Relaxed point defects in NaAu5 (P6/mmm)

Each is one defect in a periodic cell, named by the atoms that it adds and removes. Nearby atoms may have rearranged, and its site needn't be the most stable one. Unless it was free, the lattice is the bulk crystal's, which may come from another functional.

One Na vacancy (Au45Na8), relaxed in r2SCAN:
53
Lattice="-8.3702 -4.8325 0 8.3702 -4.8325 0 0 0 13.6702" pbc="T T T"
Au 0 -6.509 0
Na -2.79 -4.833 0
Na 2.79 -4.833 0
Au -5.637 -3.255 0
Au 5.637 -3.255 0
Au 0 -3.156 0
Au -2.733 -1.578 0
Au 2.733 -1.578 0
Au 0 -4.833 2.249
Au -4.185 -2.416 2.249
Au 4.185 -2.416 2.249
Au -1.403 -7.235 2.287
Au 1.403 -7.235 2.287
Au -5.564 -4.833 2.287
Au 5.564 -4.833 2.287
Au -1.403 -2.43 2.287
Au 1.403 -2.43 2.287
Na 0 0 4.415
Na -2.79 -4.833 4.515
Na 2.79 -4.833 4.515
Au 0 -6.444 4.555
Au -5.58 -3.222 4.555
Au 0 -3.221 4.555
Au 5.58 -3.222 4.555
Au -2.79 -1.611 4.555
Au 2.79 -1.611 4.555
Au -1.399 -7.242 6.835
Au 1.399 -7.242 6.835
Au -5.573 -4.833 6.835
Au 0 -4.833 6.835
Au 5.573 -4.833 6.835
Au -4.185 -2.416 6.835
Au -1.399 -2.423 6.835
Au 1.399 -2.423 6.835
Au 4.185 -2.416 6.835
Au 0 -6.444 9.116
Au -5.58 -3.222 9.116
Au 0 -3.221 9.116
Au 5.58 -3.222 9.116
Au -2.79 -1.611 9.116
Au 2.79 -1.611 9.116
Na -2.79 -4.833 9.155
Na 2.79 -4.833 9.155
Na 0 0 9.256
Au -1.403 -7.235 11.384
Au 1.403 -7.235 11.384
Au -5.564 -4.833 11.384
Au 0 -4.833 11.421
Au 5.564 -4.833 11.384
Au -4.185 -2.416 11.421
Au -1.403 -2.43 11.384
Au 1.403 -2.43 11.384
Au 4.185 -2.416 11.421

One Au vacancy (Au44Na9), relaxed in r2SCAN:
53
Lattice="-8.3702 -4.8325 0 8.3702 -4.8325 0 0 0 13.6702" pbc="T T T"
Na 0 -9.49 0
Na -2.638 -4.92 0
Na 2.638 -4.92 0
Au -5.562 -3.232 0
Au 0 -3.201 0
Au 5.562 -3.232 0
Au -2.79 -1.611 0
Au 2.79 -1.611 0
Au -1.367 -7.233 2.216
Au 1.367 -7.233 2.216
Au 0 -4.865 2.216
Au -4.164 -7.227 2.281
Au 4.164 -7.227 2.281
Au -5.61 -4.826 2.281
Au 5.61 -4.826 2.281
Au -1.404 -2.445 2.281
Au 1.404 -2.445 2.281
Na 0 -9.664 4.519
Au 0 -6.443 4.524
Na -2.789 -4.833 4.519
Na 2.789 -4.833 4.519
Au -2.788 -8.053 4.552
Au 2.788 -8.053 4.552
Au 0 -3.224 4.552
Au -2.79 -1.611 4.555
Au 2.79 -1.611 4.555
Au -4.172 -7.235 6.835
Au -1.387 -7.244 6.835
Au 1.387 -7.244 6.835
Au 4.172 -7.235 6.835
Au -5.599 -4.828 6.835
Au 0 -4.841 6.835
Au 5.599 -4.828 6.835
Au -1.401 -2.435 6.835
Au 1.401 -2.435 6.835
Au -2.788 -8.053 9.118
Au 2.788 -8.053 9.118
Au 0 -6.443 9.146
Au 0 -3.224 9.118
Au -2.79 -1.611 9.115
Au 2.79 -1.611 9.115
Na 0 -9.664 9.151
Na -2.789 -4.833 9.151
Na 2.789 -4.833 9.151
Au -4.164 -7.227 11.389
Au 4.164 -7.227 11.389
Au -5.61 -4.826 11.389
Au 5.61 -4.826 11.389
Au -1.404 -2.445 11.389
Au 1.404 -2.445 11.389
Au -1.367 -7.233 11.454
Au 1.367 -7.233 11.454
Au 0 -4.865 11.454
